Relaxed point defects in PdP4F12 (I-43m)

Each is one defect in a periodic cell, named by the atoms that it adds and removes. Nearby atoms may have rearranged, and its site needn't be the most stable one. Unless it was free, the lattice is the bulk crystal's, which may come from another functional.

One interstitial Li atom (F48LiP16Pd4, charge -1), loosely relaxed in r2SCAN+rVV10:
69
Lattice="-8.0597 -8.0597 0 -8.0597 0 -8.0597 0 -8.0597 -8.0597" pbc="T T T"
P -9.456 -9.273 -15.005
P -15.136 -14.701 -14.808
P -13.424 -11.017 -13.409
F -9.247 -9.056 -13.446
Li -7.456 -6.388 -12.348
Pd -11.991 -12.189 -12.179
F -5.68 -6.675 -11.978
F -10.966 -9.251 -11.173
F -9.17 -10.767 -11.114
P -10.737 -10.792 -10.953
F -8.952 -6.961 -10.953
F -6.782 -9.217 -10.867
F -6.896 -5.108 -10.842
P -5.306 -5.455 -10.703
F -5.423 -6.739 -9.759
P -9.399 -14.738 -9.547
P -14.952 -9.344 -9.469
F -10.81 -6.976 -9.504
F -9.263 -13.172 -9.428
F -10.754 -10.752 -9.381
P -9.262 -6.842 -9.385
F -2.903 -6.714 -9.404
F -5.188 -4.545 -9.354
F -6.962 -10.997 -9.33
P -6.751 -9.453 -9.319
F -13.382 -9.353 -9.325
F -9.201 -5.285 -9.313
F -7.113 -2.822 -9.281
F -5.202 -9.446 -9.138
Pd -8.069 -8.147 -8.024
F -7.189 -13.184 -7.332
F -11.035 -5.292 -7.062
F -13.538 -6.806 -6.971
F -6.784 -5.291 -6.958
F -5.292 -11.14 -6.912
F -9.266 -11.01 -6.877
F -10.956 -9.373 -6.909
F -2.972 -9.176 -6.901
F -2.686 -5.325 -6.851
F -9.368 -2.788 -6.891
F -5.369 -2.84 -6.941
P -9.405 -9.459 -6.758
F -5.165 -6.999 -6.85
P -6.716 -6.837 -6.754
F -9.242 -5.359 -5.557
P -10.815 -5.439 -5.513
F -10.915 -7.004 -5.449
P -5.461 -2.718 -5.393
F -5.367 -9.445 -5.299
P -2.767 -5.32 -5.296
F -5.405 -1.167 -5.285
F -6.922 -11.202 -5.209
F -9.334 -9.356 -5.2
F -6.831 -6.855 -5.194
F -7.005 -2.899 -5.239
F -2.886 -6.864 -5.084
F -1.209 -5.215 -5.012
Pd -4.107 -3.995 -4.098
F -9.339 -6.728 -3.065
F -6.897 -9.321 -2.988
F -5.176 -6.885 -2.875
F -1.256 -2.858 -2.928
F -6.888 -5.267 -2.791
P -5.331 -5.336 -2.754
P -2.802 -2.712 -2.773
F -2.897 -1.156 -2.819
F -5.115 -5.205 -1.222
F -2.882 -2.905 -1.226
Pd -8.206 -8.026 -0.217

One interstitial Li atom (F48LiP16Pd4, charge -3), loosely relaxed in r2SCAN+rVV10:
69
Lattice="-8.0597 -8.0597 0 -8.0597 0 -8.0597 0 -8.0597 -8.0597" pbc="T T T"
P -14.794 -14.677 -15.134
P -9.244 -9.13 -14.814
F -6.909 -6.659 -13.533
P -10.85 -13.285 -13.39
P -13.486 -10.76 -13.345
F -9.072 -8.768 -13.236
Li -8.415 -6.928 -12.258
Pd -12.281 -12.157 -12.102
F -4.819 -6.969 -11.14
F -6.997 -6.531 -11.048
F -9.511 -10.904 -10.896
F -11.26 -9.363 -10.853
F -7.058 -9.277 -10.848
P -5.668 -5.552 -10.83
P -11.079 -10.915 -10.72
F -9.606 -7.266 -10.75
F -6.786 -4.374 -10.504
P -9.316 -14.838 -9.519
F -9.1 -13.276 -9.541
F -9.325 -5.373 -9.401
P -14.624 -9.524 -9.309
P -6.888 -9.415 -9.276
F -5.312 -9.318 -9.289
F -2.797 -6.752 -9.25
F -5.428 -5.773 -9.286
F -11.088 -10.994 -9.152
F -6.937 -10.996 -9.249
P -9.472 -6.924 -9.173
F -13.189 -8.759 -9.072
F -11.02 -6.904 -8.906
Pd -8.167 -8.191 -7.972
F -6.821 -13.109 -7.188
F -13.225 -6.692 -7.013
F -5.252 -10.827 -6.853
F -10.81 -4.909 -6.874
F -2.76 -9.155 -6.76
F -7.152 -5.347 -6.827
F -1.706 -5.291 -6.799
F -3.957 -5.221 -6.816
F -5.403 -2.693 -6.849
F -11.017 -9.245 -6.733
F -9.354 -10.907 -6.641
P -9.445 -9.34 -6.607
P -6.662 -6.89 -6.593
F -9.099 -2.625 -6.536
P -2.812 -5.255 -5.655
F -10.801 -6.789 -5.475
F -3.02 -6.811 -5.417
F -6.995 -10.739 -5.276
P -5.357 -2.592 -5.291
F -5.195 -9.219 -5.156
F -5.406 -1.02 -5.2
F -7.36 -7.047 -5.12
F -9.328 -5 -5.05
F -9.408 -9.206 -5.038
F -6.889 -2.828 -5.037
F -1.32 -5.45 -4.588
Pd -3.975 -3.851 -4.077
F -5.029 -6.842 -3.123
F -6.77 -5.249 -3.061
F -9.391 -6.948 -3.019
P -5.207 -5.303 -2.944
F -6.707 -9.102 -2.824
F -1.1 -2.784 -2.679
P -2.662 -2.723 -2.664
F -2.799 -1.161 -2.585
F -5.15 -5.272 -1.371
F -2.849 -2.987 -1.121
Pd -8.039 -7.981 -0.101

One interstitial Li atom (F48LiP16Pd4, charge -2, atomic moments summing to 0.6 μB), loosely relaxed in r2SCAN+rVV10:
69
Lattice="-8.0597 -8.0597 0 -8.0597 0 -8.0597 0 -8.0597 -8.0597" pbc="T T T"
P -14.791 -14.671 -15.128
P -9.267 -9.143 -14.792
F -6.911 -6.649 -13.535
P -10.851 -13.29 -13.393
P -13.476 -10.759 -13.355
F -9.086 -8.777 -13.23
Li -8.402 -6.909 -12.248
Pd -12.269 -12.146 -12.096
F -4.847 -6.958 -11.135
F -7.024 -6.44 -11.02
F -9.483 -10.877 -10.895
F -7.038 -9.26 -10.866
F -11.245 -9.34 -10.845
P -5.652 -5.53 -10.795
P -11.05 -10.892 -10.727
F -9.595 -7.271 -10.737
F -6.745 -4.329 -10.417
P -9.341 -14.815 -9.534
F -9.117 -13.261 -9.547
F -9.334 -5.37 -9.384
F -6.925 -10.991 -9.274
P -14.667 -9.5 -9.323
P -6.86 -9.42 -9.307
F -5.296 -9.306 -9.29
F -2.815 -6.741 -9.268
F -5.419 -5.776 -9.252
F -11.065 -10.98 -9.158
P -9.485 -6.913 -9.174
F -13.208 -8.849 -9.078
F -11.027 -6.921 -8.904
Pd -8.155 -8.186 -7.974
F -6.836 -13.113 -7.2
F -13.228 -6.698 -7.026
F -5.25 -10.83 -6.862
F -10.817 -4.915 -6.877
F -5.405 -2.702 -6.864
F -7.11 -5.336 -6.839
F -3.996 -5.304 -6.786
F -1.766 -5.34 -6.818
F -9.348 -10.923 -6.655
F -10.996 -9.242 -6.749
F -2.774 -9.163 -6.74
P -9.436 -9.363 -6.599
P -6.679 -6.869 -6.626
F -9.095 -2.63 -6.543
P -2.83 -5.303 -5.636
F -10.803 -6.795 -5.478
F -3.035 -6.854 -5.369
F -6.988 -10.745 -5.281
P -5.359 -2.596 -5.302
F -5.204 -9.211 -5.169
F -5.403 -1.024 -5.223
F -7.257 -7.023 -5.129
F -9.325 -5.012 -5.058
F -9.389 -9.215 -5.039
F -6.891 -2.83 -5.043
F -1.335 -5.459 -4.597
Pd -3.971 -3.858 -4.084
F -5.035 -6.832 -3.103
F -9.386 -6.945 -3.028
F -6.778 -5.244 -3.046
P -5.214 -5.288 -2.931
F -6.719 -9.143 -2.83
F -1.1 -2.783 -2.681
P -2.665 -2.718 -2.67
F -2.798 -1.155 -2.596
F -5.152 -5.261 -1.359
F -2.856 -2.987 -1.13
Pd -8.053 -7.983 -0.112

One interstitial Li atom (F48LiP16Pd4, atomic moments summing to 0.6 μB), loosely relaxed in r2SCAN+rVV10:
69
Lattice="-8.0597 -8.0597 0 -8.0597 0 -8.0597 0 -8.0597 -8.0597" pbc="T T T"
P -14.99 -14.926 -14.922
P -9.479 -9.41 -14.922
P -10.847 -13.478 -13.473
P -13.425 -10.937 -13.461
F -9.262 -9.153 -13.388
F -14.173 -14.17 -12.498
Pd -12.017 -12.087 -12.153
Li -7.856 -5.984 -12.127
F -9.197 -10.823 -10.982
F -10.901 -9.202 -11.033
P -10.763 -10.76 -10.862
F -6.89 -9.253 -10.919
F -9.187 -6.818 -10.916
P -13.411 -13.464 -10.823
F -6.951 -5.182 -10.574
F -5.266 -6.936 -10.476
P -9.386 -14.77 -9.492
P -14.826 -9.39 -9.456
P -6.79 -9.43 -9.367
F -2.88 -6.754 -9.391
F -9.203 -13.229 -9.3
F -6.977 -10.978 -9.305
F -10.831 -10.778 -9.291
F -13.285 -9.19 -9.299
F -10.94 -6.995 -9.349
P -9.395 -6.816 -9.312
F -5.039 -4.973 -9.307
F -6.808 -2.876 -9.268
F -5.234 -9.403 -9.248
F -9.368 -5.261 -9.168
Pd -8.081 -8.107 -8.059
F -7.029 -13.375 -7.185
F -13.435 -7.038 -7.066
F -5.171 -6.881 -7.057
F -5.316 -11.1 -6.96
F -11.082 -5.365 -6.965
F -6.842 -5.208 -7.027
F -9.229 -10.981 -6.858
F -2.981 -9.309 -6.867
P -6.714 -6.753 -6.853
F -2.816 -5.229 -6.943
F -5.268 -2.751 -6.91
F -10.897 -9.32 -6.789
F -9.366 -2.91 -6.831
P -9.341 -9.427 -6.727
F -9.277 -5.403 -5.465
F -5.445 -9.369 -5.386
P -2.818 -5.323 -5.392
P -5.387 -2.679 -5.358
F -2.959 -6.873 -5.258
F -6.725 -6.791 -5.29
F -6.911 -11.2 -5.227
F -9.181 -9.331 -5.174
F -11.016 -6.968 -5.243
F -1.211 -5.308 -5.218
F -6.934 -2.856 -5.243
F -5.328 -1.13 -5.199
Pd -4.049 -4.005 -4.09
F -6.822 -9.354 -2.961
F -9.261 -6.748 -2.992
F -5.186 -6.88 -2.892
F -1.179 -2.955 -2.855
P -5.324 -5.33 -2.766
F -6.879 -5.241 -2.835
P -2.729 -2.747 -2.755
F -2.76 -1.191 -2.842
F -5.155 -5.212 -1.224
F -2.864 -2.884 -1.206
Pd -0.143 -0.097 -0.201

One interstitial Li atom (F96LiP32Pd8, charge +1), relaxed in r2SCAN+rVV10:
137
Lattice="8.0597 8.0597 -8.0597 8.0597 8.0597 8.0597 8.0597 -8.0597 -8.0597" pbc="T T T"
P 13.406 2.679 -13.406
F 13.303 1.127 -13.303
F 17.305 1.199 -13.258
F 14.952 2.817 -13.284
Pd 12.09 -3.986 -12.09
Pd 12.089 3.985 -12.09
F 13.303 -1.128 -10.88
F 10.878 1.127 -10.877
F 14.925 1.208 -10.92
F 17.291 2.843 -10.896
P 13.408 -2.679 -10.775
P 10.774 2.678 -10.775
P 13.38 5.272 -10.802
P 9.365 -1.317 -9.365
P 14.816 1.319 -9.364
F 9.254 -2.875 -9.256
F 10.921 -1.209 -9.257
F 13.259 1.208 -9.254
F 14.923 2.877 -9.257
F 17.306 5.213 -9.252
F 13.265 5.285 -9.253
F 13.286 -2.816 -9.228
F 10.896 2.818 -9.228
Pd 8.063 -0.013 -8.062
Pd 16.117 0.014 -8.062
Pd 8.056 8.046 -8.057
F 9.243 -5.207 -6.88
F 10.901 -2.841 -6.89
F 13.256 -1.187 -6.871
F 10.921 1.197 -6.872
F 13.284 2.842 -6.89
F 9.241 2.853 -6.873
F 10.892 5.226 -6.889
F 14.927 5.213 -6.873
F 18.956 5.243 -6.894
F 13.263 6.882 -6.872
F 21.318 6.852 -6.867
F 6.843 -2.858 -6.84
P 6.768 -1.3 -6.766
P 14.809 -1.292 -6.76
P 9.367 1.299 -6.761
F 17.344 2.854 -6.838
P 6.755 6.741 -6.756
P 14.818 6.768 -6.753
P 9.357 9.358 -6.753
P 10.791 -2.728 -5.333
P 13.392 2.728 -5.333
P 10.787 5.334 -5.331
P 18.834 5.381 -5.347
F 9.232 -2.838 -5.227
F 6.859 -1.162 -5.201
F 10.9 -1.172 -5.225
F 14.928 -1.178 -5.206
F 9.249 1.188 -5.207
F 13.281 1.173 -5.226
F 6.867 2.772 -5.21
F 14.95 2.837 -5.223
F 9.23 5.22 -5.219
F 17.288 5.242 -5.225
F 6.864 6.851 -5.2
F 10.894 6.89 -5.219
F 14.928 6.873 -5.199
F 18.939 6.931 -5.242
F 13.283 9.231 -5.224
F 17.313 9.268 -5.202
Li 4.024 0.005 -4.024
Pd 12.09 4.03 -4.032
F 6.869 -2.776 -2.86
F 5.116 -1.192 -2.947
F 9.248 -1.179 -2.857
F 6.847 1.158 -2.865
F 14.925 1.19 -2.851
F 17.306 2.788 -2.854
F 9.248 6.873 -2.863
F 17.313 6.852 -2.862
F 14.931 9.257 -2.861
F 13.279 -1.17 -2.836
F 10.896 1.173 -2.837
F 9.228 2.839 -2.84
F 6.895 5.243 -2.838
F 14.949 5.217 -2.843
F 13.286 6.888 -2.84
F 10.894 9.232 -2.838
F 17.288 10.877 -2.838
P 13.39 -2.726 -2.729
P 10.786 2.729 -2.731
P 18.854 2.795 -2.737
P 13.392 5.332 -2.731
P 10.788 10.788 -2.728
P 9.367 -1.291 -1.303
P 6.759 1.296 -1.299
P 14.81 1.298 -1.296
P 9.36 6.768 -1.309
P 14.82 9.357 -1.307
F 2.859 -1.159 -1.213
F 10.921 -1.186 -1.192
F 5.193 1.158 -1.21
F 13.256 1.198 -1.183
F 2.85 2.786 -1.188
F 10.895 2.843 -1.174
F 6.833 2.854 -1.224
F 14.937 2.853 -1.182
F 9.249 5.213 -1.189
F 13.287 5.223 -1.173
F 10.914 6.88 -1.192
F 13.266 9.245 -1.189
F 10.897 10.897 -1.17
F 14.931 10.912 -1.181
F 13.279 13.28 -1.172
F 17.341 13.264 -1.225
Pd 8.059 0.015 -0.001
F 2.851 1.189 1.19
F 10.919 1.208 1.191
F 5.22 2.837 1.168
F 13.282 2.819 1.167
F 9.257 2.878 1.195
F 6.871 5.213 1.19
F 10.918 5.286 1.191
F 13.262 6.896 1.206
F 10.921 9.216 1.207
F 13.258 10.836 1.19
F 14.922 13.243 1.195
P 9.363 1.32 1.301
P 9.356 9.356 1.297
P 5.331 2.727 2.726
P 10.801 5.272 2.74
P 13.377 10.845 2.738
F 6.888 2.84 2.833
F 9.252 5.284 2.856
F 11.006 6.868 2.947
F 9.269 9.22 2.863
F 13.172 9.248 2.94
Pd 4.031 4.03 4.029
F 10.992 9.257 5.122
F 6.889 5.226 5.225
F 9.26 6.901 5.196
P 9.353 6.763 6.762
